Relaxed surfaces of Fe2Si (P-3m1)

Miller indices refer to the conventional cell with roughly a = 3.9 Å, c = 4.8 Å. A slab's termination, or an adsorbate's site, needn't be the most stable one. Unless it was free, the lattice is the bulk crystal's, which may come from another functional.

A (11-20) slab with O added as an adsorbate (40 Fe, 1 O and 20 Si atoms, net moment 4.6 μB), relaxed in RPBE with the first 36 atoms held:
61
Lattice="6.8486 0 0 0 9.7679 0 0 0 22.0481" pbc="T T F"
Si 1.276 1.468 5.736
Si 5.572 8.3 5.736
Fe 3.424 0 5.792
Fe 5.778 0.953 5.755
Si 5.597 3.443 5.752
Fe 1.095 3.922 5.77
Fe 3.424 4.884 5.816
Fe 5.753 5.846 5.77
Si 1.251 6.325 5.752
Fe 1.071 8.815 5.755
Fe 3.427 2.444 5.936
Fe 3.421 7.324 5.936
Fe 0 0 7.726
Fe 0 4.884 7.715
Fe 2.297 0.85 7.818
Si 4.603 1.553 7.813
Fe 0.01 2.443 7.803
Si 2.26 3.323 7.821
Fe 4.56 4.035 7.807
Fe 2.288 5.733 7.807
Si 4.588 6.445 7.821
Fe 6.838 7.325 7.803
Si 2.245 8.215 7.813
Fe 4.552 8.918 7.818
Fe 3.424 0 9.774
Fe 5.717 0.869 9.774
Si 1.125 1.558 9.774
Fe 3.43 2.443 9.774
Si 5.733 3.325 9.774
Fe 1.137 4.028 9.774
Fe 3.424 4.884 9.774
Fe 5.712 5.74 9.774
Si 1.116 6.443 9.774
Fe 3.419 7.325 9.774
Si 5.724 8.21 9.774
Fe 1.132 8.899 9.774
Fe 2.31 0.841 11.732
Fe 6.845 2.435 11.722
Si 2.247 3.327 11.717
Fe 4.552 4.031 11.742
Fe 2.296 5.742 11.743
Si 4.582 6.446 11.738
Fe 6.847 7.321 11.744
Si 2.247 8.206 11.719
Si 4.603 1.538 11.757
Fe 6.837 4.868 11.813
Fe 4.543 8.897 11.765
Fe 0.016 9.756 11.827
Fe 3.404 2.49 13.609
Si 1.25 1.51 13.74
Si 1.161 6.261 13.732
Fe 3.288 7.399 13.725
Si 5.672 8.245 13.744
Fe 3.503 0.104 13.841
Fe 5.801 0.929 13.806
Si 5.58 3.412 13.79
Fe 1.053 3.906 13.75
Fe 3.407 4.948 13.756
Fe 5.707 5.816 13.755
Fe 1.147 8.825 13.838
O 2.677 8.628 14.981

A (11-20) slab (40 Fe and 20 Si atoms, net moment 7.3 μB), relaxed in RPBE with the first 36 atoms held:
60
Lattice="6.8486 0 0 0 9.7679 0 0 0 22.0481" pbc="T T F"
Si 1.276 1.468 5.736
Si 5.572 8.3 5.736
Fe 3.424 0 5.792
Fe 5.778 0.953 5.755
Si 5.597 3.443 5.752
Fe 1.095 3.922 5.77
Fe 3.424 4.884 5.816
Fe 5.753 5.846 5.77
Si 1.251 6.325 5.752
Fe 1.071 8.815 5.755
Fe 3.427 2.444 5.936
Fe 3.421 7.324 5.936
Fe 0 0 7.726
Fe 0 4.884 7.715
Fe 2.297 0.85 7.818
Si 4.603 1.553 7.813
Fe 0.01 2.443 7.803
Si 2.26 3.323 7.821
Fe 4.56 4.035 7.807
Fe 2.288 5.733 7.807
Si 4.588 6.445 7.821
Fe 6.838 7.325 7.803
Si 2.245 8.215 7.813
Fe 4.552 8.918 7.818
Fe 3.424 0 9.774
Fe 5.717 0.869 9.774
Si 1.125 1.558 9.774
Fe 3.43 2.443 9.774
Si 5.733 3.325 9.774
Fe 1.137 4.028 9.774
Fe 3.424 4.884 9.774
Fe 5.712 5.74 9.774
Si 1.116 6.443 9.774
Fe 3.419 7.325 9.774
Si 5.724 8.21 9.774
Fe 1.132 8.899 9.774
Fe 2.297 0.85 11.729
Si 4.603 1.553 11.732
Fe 0.009 2.441 11.744
Si 2.26 3.322 11.728
Fe 4.561 4.035 11.742
Fe 2.287 5.732 11.74
Si 4.587 6.445 11.724
Fe 6.838 7.324 11.746
Si 2.244 8.215 11.736
Fe 4.553 8.918 11.731
Fe 0 0 11.823
Fe 6.848 4.882 11.834
Fe 3.432 2.442 13.612
Fe 3.424 7.323 13.611
Fe 3.421 4.883 13.732
Fe 3.423 0 13.754
Fe 5.775 0.958 13.794
Si 1.275 1.474 13.807
Si 5.598 3.448 13.799
Fe 1.093 3.924 13.776
Fe 5.749 5.854 13.777
Si 1.25 6.326 13.794
Si 5.573 8.306 13.814
Fe 1.071 8.818 13.794
